Relaxed crystal structures

BeSiO3 (Aem2), relaxed in HSEsol:
{"group": "Aem2", "cell": {"a": 5.214, "b": 8.654, "c": 4.601}, "sites": [["Be", "4a", 0, 0, 0.17], ["Si", "4c", 0.3219, 0.25, 0.3602], ["O", "4c", 0.4037, 0.25, 0.0222], ["O", "8d", 0.1549, 0.0965, 0.4201]]}

BeGeO3 (Aem2), relaxed in r2SCAN:
{"group": "Aem2", "cell": {"a": 5.465, "b": 9.075, "c": 4.615}, "sites": [["Be", "4a", 0, 0, 0.17], ["Ge", "4c", 0.3162, 0.25, 0.3519], ["O", "4c", 0.3812, 0.25, 0.9782], ["O", "8d", 0.1485, 0.0913, 0.4187]]}

BeSiO3 (C222), relaxed in r2SCAN:
{"group": "C222", "cell": {"a": 3.936, "b": 11.786, "c": 3.911}, "sites": [["Be", "2a", 0, 0, 0], ["Be", "2c", 0.5, 0, 0.5], ["Si", "4g", 0.5, 0.1643, 0], ["O", "4k", 0.25, 0.25, 0.7917], ["O", "8l", 0.2695, 0.0784, 0.2371]]}
